Relaxed point defects in BaGe4O9 (P321)

Each is one defect in a periodic cell, named by the atoms that it adds and removes. Nearby atoms may have rearranged, and its site needn't be the most stable one. Unless it was free, the lattice is the bulk crystal's, which may come from another functional.

Si in place of one O atom (Ba6Ge24O53Si, charge -1, atomic moments summing to 0.6 μB), loosely relaxed in r2SCAN:
84
Lattice="0 0 -9.5087 5.8248 -10.0889 0 -5.8248 -10.0889 0" pbc="T T T"
Ba -1.914 -16.797 -9.476
Ge -0.101 -13.404 -8.987
O -0.025 -8.305 -8.894
O -1.27 -5.96 -8.9
O 1.382 -6.045 -8.866
O 4.48 -10.97 -8.555
O -4.515 -10.696 -8.577
O -0.178 -18.627 -8.435
O -1.548 -12.514 -8.178
O 0.445 -3.345 -8.161
O -3.287 -7.9 -8.119
O -0.15 -14.996 -8.015
O 2.733 -8.934 -8.021
O 1.242 -12.782 -7.846
Ge 1.054 -8.592 -7.543
Ge -2.131 -6.655 -7.536
Ge 1.052 -4.917 -7.547
Ge -4.656 -11.956 -7.295
Ge 1.048 -18.359 -7.185
O 2.762 -15.265 -7.199
Ge 3.814 -10.121 -7.179
O 0.247 -10.089 -7.033
Si -2.3 -11.953 -6.856
O 2.66 -4.868 -6.825
Ge 1.02 -15.205 -6.72
Ge 1.066 -11.594 -6.572
O 0.579 -16.887 -6.261
O 1.352 -7.435 -6.262
O -0.21 -5.214 -6.327
O 2.78 -11.25 -6.224
O -1.375 -7.574 -6.229
O -0.148 -1.471 -6.074
O -4.355 -9.408 -5.904
O 4.629 -9.172 -5.935
Ge -2.843 -13.751 -5.405
O -1.136 -14.453 -5.32
O 1.416 -14.199 -5.326
O 0.075 -11.918 -5.177
Ge -0.032 -6.718 -5.225
Ge -5.763 -10.107 -4.866
Ba -1.862 -3.349 -4.89
Ba 3.913 -6.858 -4.82
Ba -1.889 -9.982 -4.524
Ge 0.052 -13.55 -4.236
O 1.351 -5.994 -4.183
O -0.033 -8.207 -4.107
O -1.275 -5.869 -4.095
O -4.383 -10.829 -3.788
O -0.118 -18.662 -3.701
O 4.614 -10.997 -3.742
O 2.713 -9 -3.367
O -3.291 -7.815 -3.3
O 0.455 -3.308 -3.263
O -0.022 -15.088 -3.158
O -1.299 -12.673 -3.213
O 1.415 -12.87 -3.115
Ge 1.068 -8.599 -2.801
Ge 1.047 -4.937 -2.82
Ge -2.072 -6.627 -2.728
Ge 1.021 -18.29 -2.41
O 0.225 -10.128 -2.431
Ge 3.795 -10.118 -2.442
Ge 0.986 -1.79 -2.449
O 2.75 -4.901 -2.297
O -2.946 -5.181 -2.183
Ge -2.168 -13.502 -1.932
Ge 1.044 -11.639 -1.917
Ge 1.121 -15.22 -1.841
O -3.349 -12.23 -1.497
O 2.723 -11.199 -1.484
O -1.262 -7.633 -1.528
O 1.436 -7.47 -1.507
O -0.107 -5.252 -1.53
O 0.625 -16.888 -1.363
O -4.444 -9.479 -1.259
O -0.27 -1.469 -1.26
O 4.565 -9.109 -1.207
O -1.296 -14.252 -0.621
O -0.043 -11.867 -0.562
O 1.323 -14.083 -0.526
Ge 0.038 -6.775 -0.442
Ge 5.772 -10.052 -0.091
Ba -2.022 -10.001 -0.095
Ba -1.918 -3.382 -0.055

Si in place of one O atom (Ba6Ge24O53Si, charge +1, atomic moments summing to 0.6 μB), loosely relaxed in r2SCAN:
84
Lattice="0 0 -9.5087 5.8248 -10.0889 0 -5.8248 -10.0889 0" pbc="T T T"
Ge 5.604 -10.062 -9.498
Ge 0.026 -13.459 -8.938
O -0.063 -8.255 -8.915
O 1.353 -6.03 -8.915
O -1.304 -5.899 -8.914
O -4.533 -10.538 -8.585
O -0.187 -18.56 -8.491
O 4.435 -10.99 -8.409
O 0.475 -3.26 -8.322
O 2.621 -8.935 -8.066
O -3.25 -7.934 -8.079
O -0.026 -15.07 -7.983
O 1.427 -12.764 -7.896
O -1.212 -12.629 -7.734
Ge 1.08 -4.812 -7.68
Ge -2.088 -6.671 -7.554
Ge -4.382 -11.978 -7.522
Ge 0.964 -8.512 -7.515
O -3.028 -14.671 -7.217
Ge -4.782 -8.317 -7.216
Ge 3.617 -10.088 -7.149
O 0.162 -10.05 -7.04
O -2.978 -5.235 -7.002
Ge 1.088 -15.31 -6.657
Si -2.152 -13.396 -6.604
Ge 0.956 -11.612 -6.644
O -1.151 -7.55 -6.342
O 1.478 -7.357 -6.276
O -0.025 -5.087 -6.327
O 0.6 -16.974 -6.208
O 2.632 -11.172 -6.129
O -4.336 -9.49 -5.96
O 4.662 -9.258 -5.998
O 0.208 -1.709 -5.876
O -1.315 -14.242 -5.461
O 1.283 -14.229 -5.284
O 0.012 -11.899 -5.196
Ge 0.104 -6.616 -5.241
Ge -4.22 -12.789 -4.874
Ge -5.755 -10.126 -4.91
Ba -1.785 -9.944 -4.869
Ba -1.886 -16.856 -4.811
Ba 3.773 -13.461 -4.777
Ge -0.104 -13.508 -4.25
O 0.027 -8.156 -4.156
O 1.433 -5.86 -4.153
O -1.214 -5.841 -4.186
O -4.233 -11.029 -3.861
O -0.05 -18.725 -3.772
O 4.689 -11.008 -3.74
O -3.18 -7.869 -3.485
O 2.741 -8.972 -3.365
O -0.205 -15.076 -3.181
O -1.452 -12.664 -3.224
O 1.263 -12.925 -3.073
O 0.715 -3.147 -3.088
Ge 1.076 -8.588 -2.822
Ge -2.05 -6.616 -2.846
Ge 1.097 -4.902 -2.717
Ge -4.661 -8.256 -2.556
O 2.815 -15.236 -2.488
Ge 3.804 -10.121 -2.478
O 0.223 -10.111 -2.426
Ge -4.653 -11.552 -2.161
O 2.756 -4.874 -2.112
Ge 1.098 -15.223 -1.984
Ge 1.021 -11.628 -1.908
Ge -2.145 -13.466 -1.821
O 2.744 -11.257 -1.581
O 1.376 -7.407 -1.559
O -0.187 -5.198 -1.568
O 0.758 -16.958 -1.517
O -4.37 -9.698 -1.541
O -1.343 -7.575 -1.542
O -3.237 -12.157 -1.254
O 4.564 -9.128 -1.21
O -0.279 -1.461 -1.154
O 1.335 -14.21 -0.567
O -1.297 -14.195 -0.484
O 0.007 -11.886 -0.494
Ge -0.022 -6.735 -0.476
Ba -1.942 -16.763 -0.043
Ba 3.86 -13.447 -0.041
Ba -1.922 -10.029 -0.021

Si in place of one O atom (Ba6Ge24O53Si, charge +3, atomic moments summing to 0.8 μB), loosely relaxed in r2SCAN:
84
Lattice="0 0 -9.5087 5.8248 -10.0889 0 -5.8248 -10.0889 0" pbc="T T T"
Ba -1.885 -3.39 -9.469
Ge -0.195 -13.329 -9.115
Si -3.566 -12.554 -9.025
O -0.039 -8.27 -8.84
O 1.457 -6.223 -8.754
O -1.24 -5.866 -8.796
O -4.252 -11.093 -8.551
O -0.09 -18.84 -8.395
O -2.041 -12.554 -8.39
O 0.737 -11.928 -8.439
O 4.603 -11.067 -8.433
O 1.249 -3.518 -8.337
O -3.255 -7.93 -8.076
O 2.695 -8.974 -7.954
O -0.25 -14.351 -7.564
Ge 1.053 -8.437 -7.478
Ge -2.216 -6.566 -7.521
Ge 1.323 -5.109 -7.402
O 2.527 -15.266 -7.228
Ge 3.759 -10.19 -7.16
Ge -4.756 -8.269 -7.175
O -2.8 -15.227 -6.887
Ge 0.934 -11.435 -6.775
O 0.29 -9.799 -6.598
Ge -1.778 -13.756 -6.538
Ge -4.228 -11.543 -6.472
O 0.39 -16.926 -6.36
Ge 0.905 -15.211 -6.403
O 2.683 -11.471 -6.441
O 1.331 -7.167 -6.29
O -1.404 -7.373 -6.189
O -0.005 -4.967 -6.237
O -4.398 -9.534 -5.949
O 4.512 -9.297 -5.832
O -0.081 -1.508 -5.833
O -0.259 -12.244 -5.744
O -0.841 -14.733 -5.253
Ge -0.072 -6.568 -5.161
O 1.539 -14.258 -5.054
Ba 3.741 -6.92 -4.763
Ba -1.819 -3.285 -4.786
Ge 5.738 -10.114 -4.676
Ba -1.82 -10.01 -4.679
Ge 0.072 -13.418 -4.266
O -0.119 -8.151 -4.117
O 1.315 -6.062 -4.034
O -1.327 -5.768 -4.046
O -0.109 -18.644 -3.669
O -4.371 -10.749 -3.623
O -1.536 -12.704 -3.513
O 1.277 -12.264 -3.522
O 4.564 -11.035 -3.543
O 2.585 -9.049 -3.282
O 0.773 -3.331 -3.331
O -3.249 -7.908 -3.211
O -0.081 -14.593 -2.762
Ge 0.965 -8.449 -2.772
Ge -2.118 -6.604 -2.731
Ge 1.237 -4.944 -2.691
O -2.83 -15.081 -2.413
Ge -4.743 -11.959 -2.391
Ge -4.777 -8.312 -2.358
Ge 3.623 -10.158 -2.334
O 0.091 -9.916 -2.182
O 2.803 -15.264 -2.141
Ge -1.712 -13.721 -2.046
Ge 0.914 -11.479 -2.01
Ge 1.114 -15.277 -1.632
O -1.234 -7.469 -1.481
O 1.435 -7.365 -1.481
O 0.531 -16.941 -1.422
O 2.564 -11.261 -1.37
O 0.083 -5.076 -1.36
O -3.329 -12.523 -1.203
O -0.444 -12.258 -1.146
O -4.416 -9.537 -1.131
O 4.588 -9.293 -1.143
O -0.09 -1.674 -1.092
O -1.352 -14.47 -0.445
Ge 0.06 -6.676 -0.372
O 1.305 -14.19 -0.266
Ba -1.868 -9.842 -0.195
Ba 3.859 -6.938 -0.043
Ge 0 -0.12 -0.041

Be in place of one Ge atom (Ba6BeGe23O54, charge -2), loosely relaxed in r2SCAN:
84
Lattice="0 0 -9.5087 5.8248 -10.0889 0 -5.8248 -10.0889 0" pbc="T T T"
Ba -1.942 -16.77 -9.477
Ba 3.895 -13.402 -9.484
Ba -1.96 -10.116 -9.478
O -1.369 -5.903 -8.957
Ge 0.075 -13.51 -8.94
O -0.115 -8.207 -8.886
O 1.335 -5.975 -8.908
O -0.152 -18.581 -8.452
O 4.511 -10.952 -8.433
O -4.465 -10.66 -8.403
O 0.066 -15.188 -8.076
O 2.614 -8.972 -8.111
O 0.58 -3.24 -8.058
O 1.586 -12.894 -7.972
O -3.255 -7.959 -8.046
O -0.866 -12.673 -7.569
Ge -2.067 -6.703 -7.563
Ge 1.263 -4.829 -7.555
Ge 0.95 -8.625 -7.542
O -2.864 -14.808 -7.187
O 0.076 -10.146 -7.218
Ge -4.789 -8.308 -7.164
Ge -4.665 -11.891 -7.119
Ge 3.604 -10.138 -7.147
O -2.938 -5.267 -6.969
Ge 0.751 -11.789 -6.808
Ge 1.117 -15.3 -6.683
Be -2.087 -13.475 -6.596
O -3.116 -12.198 -6.38
O 2.508 -11.213 -6.272
O -1.213 -7.62 -6.328
O 0.015 -5.207 -6.336
O 0.631 -16.952 -6.167
O 1.428 -7.521 -6.244
O -4.433 -9.482 -5.897
O 4.534 -9.219 -5.937
O -0.123 -1.557 -5.893
O 1.273 -14.213 -5.322
O -1.418 -14.118 -5.316
O 0.109 -11.817 -5.154
Ge 0.054 -6.726 -5.248
Ba -1.919 -16.686 -4.887
Ba 3.816 -13.417 -4.831
Ba -1.967 -10.193 -4.834
Ge 5.786 -10.101 -4.809
Ge -0.119 -13.446 -4.289
O -1.265 -5.904 -4.209
O -0.093 -8.236 -4.122
O 1.383 -6.009 -4.136
O -0.181 -18.643 -3.694
O 4.541 -10.993 -3.676
O -4.439 -10.7 -3.653
O -3.259 -7.978 -3.367
O 2.663 -8.957 -3.318
O 0.607 -3.256 -3.313
O -0.23 -15.001 -3.167
O 1.339 -12.908 -3.121
O -1.28 -12.522 -3.073
Ge -2.096 -6.701 -2.877
Ge 0.995 -8.591 -2.793
Ge 1.099 -4.899 -2.807
O 2.8 -15.301 -2.526
Ge -4.797 -11.861 -2.374
Ge 3.716 -10.087 -2.399
Ge -4.779 -8.302 -2.444
O 0.174 -10.107 -2.322
O 2.802 -4.859 -2.278
Ge 1.091 -15.233 -2.027
Ge -2.116 -13.47 -1.854
Ge 0.981 -11.661 -1.929
O -1.314 -7.563 -1.553
O -0.115 -5.163 -1.562
O 0.65 -16.907 -1.518
O 2.678 -11.234 -1.489
O 1.364 -7.422 -1.525
O -3.333 -12.224 -1.396
O -4.439 -9.479 -1.165
O 4.55 -9.159 -1.148
O -0.212 -1.509 -1.146
O 1.347 -14.203 -0.636
O 0.009 -11.93 -0.487
Ge -0.014 -6.691 -0.467
O -1.369 -14.163 -0.429
Ge 5.782 -10.064 -0.008

Be in place of one Ge atom (Ba6BeGe23O54), loosely relaxed in r2SCAN:
84
Lattice="0 0 -9.5087 5.8248 -10.0889 0 -5.8248 -10.0889 0" pbc="T T T"
Ge 0.063 -13.503 -9.062
O -0.09 -8.291 -8.909
O -1.322 -5.902 -8.855
O 1.362 -6.09 -8.827
O 4.595 -11.003 -8.506
O -4.406 -10.704 -8.544
O -0.228 -18.658 -8.419
O 2.676 -8.948 -8.121
O -3.36 -7.866 -8.107
O 0.771 -3.356 -8.07
O -0.42 -14.882 -7.944
O 1.107 -12.962 -7.623
O -2.032 -12.773 -7.606
Ge 1.005 -8.593 -7.582
Ge -2.259 -6.578 -7.529
Ge 1.262 -4.982 -7.448
Ge -4.591 -11.913 -7.286
Ge 3.805 -10.044 -7.259
Ge 0.969 -18.26 -7.164
O 2.591 -15.22 -7.172
O 0.202 -10.133 -7.106
Be -1.737 -14.197 -6.932
O 2.892 -5.098 -6.842
O -2.883 -12.046 -6.616
Ge 0.849 -15.023 -6.534
Ge 1.079 -11.568 -6.543
O 2.815 -11.262 -6.358
O 0.449 -16.792 -6.285
O -1.409 -7.499 -6.27
O -0.041 -5.187 -6.263
O 1.331 -7.52 -6.24
O 0.088 -1.547 -5.963
O -4.39 -9.35 -5.927
O 4.614 -9.201 -5.938
O -0.823 -14.373 -5.627
Ge -0.04 -6.752 -5.22
O 1.554 -14.19 -5.093
O 0.236 -11.811 -5.04
Ba -1.751 -3.371 -4.95
Ge -5.752 -10.078 -4.847
Ba -1.94 -10.107 -4.83
Ba 3.871 -6.728 -4.799
Ge 0.041 -13.492 -4.237
O -0.131 -8.281 -4.12
O 1.342 -6.11 -4.104
O -1.24 -5.87 -4.093
O 4.618 -11.001 -3.755
O -0.163 -18.662 -3.681
O -4.363 -10.741 -3.741
O -1.442 -12.687 -3.407
O 2.655 -8.996 -3.354
O -3.291 -7.875 -3.355
O 0.62 -3.327 -3.341
O -0.214 -15.026 -3.148
O 1.219 -12.984 -2.816
Ge 1 -8.574 -2.809
Ge -2.123 -6.648 -2.792
Ge 1.067 -4.98 -2.792
Ge -4.78 -11.892 -2.475
Ge 3.799 -10.081 -2.479
Ge 1.028 -18.296 -2.425
O 2.848 -15.231 -2.352
O 0.191 -10.103 -2.289
O 2.792 -4.931 -2.309
Ge 1.11 -15.153 -1.98
Ge -2.162 -13.496 -2.029
Ge 1.065 -11.563 -1.798
O 0.633 -16.838 -1.472
O -3.296 -12.212 -1.52
O 2.78 -11.217 -1.502
O -1.334 -7.548 -1.501
O 1.355 -7.424 -1.524
O -0.075 -5.158 -1.464
O -4.423 -9.416 -1.195
O 4.579 -9.146 -1.197
O -0.176 -1.494 -1.242
O -1.337 -14.064 -0.584
O 1.395 -14.302 -0.44
Ge -0.023 -6.725 -0.411
O 0.109 -11.836 -0.319
Ge 0.004 -20.152 -0.091
Ba -2.021 -10.014 -0.052
Ba 3.872 -6.72 -0.094
Ba -1.799 -3.395 -0.087

Be in place of one Ge atom (Ba6BeGe23O54, charge +2, atomic moments summing to 1.7 μB), loosely relaxed in r2SCAN:
84
Lattice="0 0 -9.5087 5.8248 -10.0889 0 -5.8248 -10.0889 0" pbc="T T T"
Ge -0.004 -13.514 -9.088
O -0.087 -8.165 -8.779
O 1.487 -6.011 -8.662
O -1.19 -5.788 -8.737
O -0.185 -18.657 -8.442
O 1.29 -12.434 -8.352
O 4.567 -11.034 -8.419
O -4.408 -10.61 -8.384
O -1.39 -12.514 -8.313
O -3.257 -7.88 -8.051
O 2.597 -9.046 -8.03
O 0.863 -3.218 -8.01
O -0.102 -14.858 -7.807
Ge -2.082 -6.652 -7.486
Ge 0.985 -8.528 -7.441
Ge 1.143 -4.84 -7.417
Ge 3.698 -10.167 -7.159
Ge -4.775 -8.368 -7.201
Ge -4.581 -11.792 -7.078
O 2.81 -15.286 -6.964
Ge 0.97 -11.578 -6.859
O 0.123 -10.029 -6.923
Be -1.805 -12.765 -6.796
Ge 1.069 -15.384 -6.628
O 2.851 -5.106 -6.502
O -3.012 -11.971 -6.327
O 2.633 -11.366 -6.271
O 0.512 -17.013 -6.248
O -1.952 -14.375 -6.243
O -1.248 -7.527 -6.213
O 1.428 -7.458 -6.122
O 0.038 -5.107 -6.097
O -0.346 -12.405 -5.926
O -4.429 -9.499 -5.895
O 4.525 -9.295 -5.878
O -0.053 -1.606 -5.865
O 1.113 -14.462 -5.123
Ge 0.039 -6.724 -5.096
Ba -2.01 -10.037 -4.774
Ba -1.847 -3.373 -4.779
Ge -0.008 -0.071 -4.778
Ba 3.871 -6.915 -4.656
Ge 0.013 -13.319 -4.288
O -1.253 -5.869 -4.075
O -0.119 -8.254 -4.005
O 1.38 -6.153 -3.92
O -0.168 -18.705 -3.696
O 1.275 -12.213 -3.661
O 4.553 -11.057 -3.67
O -1.541 -12.696 -3.648
O -4.418 -10.671 -3.606
O -3.227 -7.956 -3.274
O 0.707 -3.3 -3.294
O 2.622 -9.007 -3.243
O -0.177 -14.577 -2.868
Ge -2.082 -6.678 -2.768
Ge 1.007 -8.457 -2.672
Ge 1.25 -4.895 -2.689
Ge -4.769 -8.381 -2.455
O 2.783 -15.279 -2.417
O -2.816 -14.939 -2.411
Ge -4.648 -11.917 -2.37
Ge 3.725 -10.161 -2.407
Ge 1.008 -11.495 -2.06
Ge -1.848 -13.448 -1.996
O 0.204 -9.928 -2.01
Ge 1.102 -15.337 -1.887
O 0.451 -16.956 -1.656
O -3.077 -12.182 -1.556
O 2.688 -11.365 -1.516
O -1.253 -7.431 -1.42
O 1.459 -7.371 -1.362
O 0.109 -5.064 -1.345
O -0.246 -12.362 -1.167
O -4.408 -9.439 -1.107
O 4.558 -9.272 -1.145
O -0.047 -1.581 -1.11
O 1.35 -14.399 -0.437
O -1.52 -14.263 -0.361
Ge 0.076 -6.628 -0.329
Ba -1.973 -10.008 -0.08
Ba 3.882 -6.869 -0.05
Ba -1.85 -3.328 -0.042
Ge 0.004 -0.033 -0.022

Be in place of one Ge atom (Ba6BeGe23O54, charge -1, atomic moments summing to 0.8 μB), loosely relaxed in r2SCAN:
84
Lattice="0 0 -9.5087 5.8248 -10.0889 0 -5.8248 -10.0889 0" pbc="T T T"
Ba -1.905 -3.327 -9.499
Ge 0.048 -13.539 -8.958
O -0.11 -8.206 -8.876
O 1.356 -5.977 -8.899
O -1.346 -5.897 -8.941
O -0.157 -18.589 -8.442
O 4.546 -10.965 -8.434
O -4.448 -10.668 -8.443
O 0.054 -15.193 -8.073
O 2.632 -8.984 -8.118
O -3.266 -7.914 -8.062
O 0.567 -3.258 -8.047
O 1.51 -12.916 -7.927
Ge 0.965 -8.645 -7.556
O -0.943 -12.802 -7.516
Ge -2.054 -6.69 -7.547
Ge 1.225 -4.854 -7.536
O 0.11 -10.19 -7.253
Ge 1.04 -18.365 -7.166
Ge -4.69 -11.878 -7.159
Ge 3.66 -10.117 -7.164
O -2.928 -14.835 -7.065
O -2.925 -5.243 -6.965
Ge 1.135 -15.284 -6.693
Ge 0.879 -11.738 -6.739
Be -2.172 -13.478 -6.624
O -3.114 -12.168 -6.439
O 2.599 -11.229 -6.274
O -1.247 -7.645 -6.305
O -0.036 -5.255 -6.343
O 0.632 -16.925 -6.16
O 1.411 -7.563 -6.234
O -4.435 -9.468 -5.915
O 4.54 -9.206 -5.925
O -0.111 -1.55 -5.902
O -1.357 -14.042 -5.366
O 1.27 -14.164 -5.346
Ge 0.038 -6.766 -5.236
O 0.135 -11.782 -5.141
Ba -1.937 -16.748 -4.892
Ba -1.99 -10.153 -4.863
Ba 3.887 -13.442 -4.849
Ge 5.799 -10.096 -4.81
Ge -0.059 -13.398 -4.247
O -1.258 -5.916 -4.187
O -0.102 -8.266 -4.102
O 1.377 -6.032 -4.15
O -0.182 -18.639 -3.702
O 4.556 -11.003 -3.673
O -4.432 -10.713 -3.674
O -3.266 -7.96 -3.352
O 2.652 -8.993 -3.313
O 0.594 -3.276 -3.338
O -0.203 -14.984 -3.209
O 1.348 -12.877 -3.076
O -1.301 -12.537 -3.099
Ge -2.098 -6.695 -2.854
Ge 0.995 -8.604 -2.774
Ge 1.093 -4.917 -2.824
O 2.812 -15.287 -2.489
Ge 1.028 -18.362 -2.447
Ge 3.721 -10.108 -2.394
Ge 1.006 -1.786 -2.406
O -3.011 -14.95 -2.344
O 0.172 -10.108 -2.262
Ge 1.092 -15.216 -2.033
Ge -2.148 -13.468 -1.866
Ge 0.989 -11.65 -1.855
O 0.618 -16.879 -1.526
O -1.306 -7.558 -1.537
O 1.374 -7.424 -1.519
O -0.095 -5.159 -1.549
O -3.356 -12.227 -1.416
O 2.687 -11.235 -1.441
O -4.45 -9.451 -1.176
O 4.549 -9.161 -1.152
O -0.217 -1.504 -1.164
O 1.337 -14.176 -0.641
Ge 0.001 -6.688 -0.457
O -1.4 -14.169 -0.44
O -0.033 -11.931 -0.437
Ba -1.996 -10.01 -0.076
Ge 5.793 -10.06 -0.026
Ba 3.88 -6.72 -0.005

Be in place of one Ge atom (Ba6BeGe23O54, charge +1, atomic moments summing to 0.8 μB), loosely relaxed in r2SCAN:
84
Lattice="0 0 -9.5087 5.8248 -10.0889 0 -5.8248 -10.0889 0" pbc="T T T"
Be -0.282 -13.033 -9.068
O -0.128 -8.268 -8.824
O 1.374 -6.081 -8.832
O 0.585 -15.431 -8.658
O -1.182 -5.817 -8.715
O 4.632 -10.99 -8.495
O -0.184 -18.628 -8.402
O -1.695 -12.91 -8.44
O -4.359 -10.705 -8.449
O 2.646 -8.986 -8.064
O -3.32 -7.752 -8.068
O 0.64 -3.327 -8.035
O 0.839 -13.181 -7.674
Ge 0.978 -8.634 -7.513
Ge 1.031 -5.002 -7.489
Ge -2.161 -6.54 -7.441
Ge 0.988 -18.15 -7.164
Ge -4.701 -11.895 -7.202
Ge 3.772 -10.116 -7.23
O 2.83 -15.104 -7.062
O 0.195 -10.205 -7.104
Ge -2.158 -13.54 -6.897
O 2.725 -4.959 -6.89
Ge 1.062 -14.871 -6.714
Ge 1.024 -11.714 -6.624
O 2.774 -11.458 -6.527
O 0.431 -16.591 -6.43
O -3.178 -12.213 -6.264
O 1.281 -7.469 -6.228
O -0.103 -5.165 -6.153
O -1.431 -7.488 -6.142
O -0.066 -1.47 -5.952
O -0.835 -14.26 -5.933
O -4.463 -9.229 -5.882
O 4.497 -9.219 -5.9
O 1.536 -14.065 -5.18
O 0.18 -11.825 -5.081
Ge -0.066 -6.722 -5.101
Ba 3.872 -6.745 -4.873
Ge 0.023 -20.13 -4.821
Ba -1.992 -10.028 -4.804
Ba -1.752 -3.355 -4.843
Ge 0.011 -13.507 -4.316
O -0.131 -8.263 -4.07
O 1.362 -6.072 -4.032
O -1.284 -5.834 -3.947
O 4.615 -10.998 -3.737
O -4.377 -10.689 -3.711
O -0.239 -18.659 -3.648
O -1.581 -12.885 -3.602
O -0.208 -15.151 -3.477
O 2.674 -8.947 -3.31
O -3.383 -7.771 -3.291
O 0.743 -3.311 -3.283
Ge 1.001 -8.604 -2.783
O 1.043 -13.102 -2.704
Ge -2.267 -6.526 -2.66
Ge 1.109 -4.964 -2.691
Ge 3.811 -10.068 -2.479
Ge 0.942 -18.247 -2.391
Ge -4.646 -11.877 -2.433
O 0.201 -10.162 -2.364
O 2.592 -15.171 -2.188
Ge 0.758 -15.073 -1.966
Ge -2.043 -13.554 -2.04
O 2.795 -4.944 -2.043
Ge 1.071 -11.586 -1.759
O 2.816 -11.317 -1.628
O 0.338 -16.802 -1.536
O -3.092 -12.184 -1.534
O 1.302 -7.473 -1.472
O -1.449 -7.46 -1.393
O -0.09 -5.146 -1.419
O -0.026 -1.508 -1.176
O -4.417 -9.335 -1.146
O 4.578 -9.201 -1.15
O -0.691 -14.126 -0.977
Ge -0.048 -6.731 -0.382
O 0.294 -11.759 -0.225
Ba 3.819 -6.834 -0.1
Ba -1.775 -3.347 -0.06
O 1.434 -14.906 -0.023
Ge -5.766 -10.054 -0.046
Ba -1.986 -10.019 -0.032
